Relaxed crystal structures

VMn (Pm-3m), relaxed in PBEsol:
{"group": "Pm-3m", "cell": {"a": 2.837}, "sites": [["Mn", "1a", 0, 0, 0], ["V", "1b", 0.5, 0.5, 0.5]]}

ZrCo (Pm-3m), relaxed in PBEsol:
{"group": "Pm-3m", "cell": {"a": 3.137}, "sites": [["Co", "1a", 0, 0, 0], ["Zr", "1b", 0.5, 0.5, 0.5]]}

TaW (Pm-3m), relaxed in PBEsol:
{"group": "Pm-3m", "cell": {"a": 3.208}, "sites": [["W", "1a", 0, 0, 0], ["Ta", "1b", 0.5, 0.5, 0.5]]}
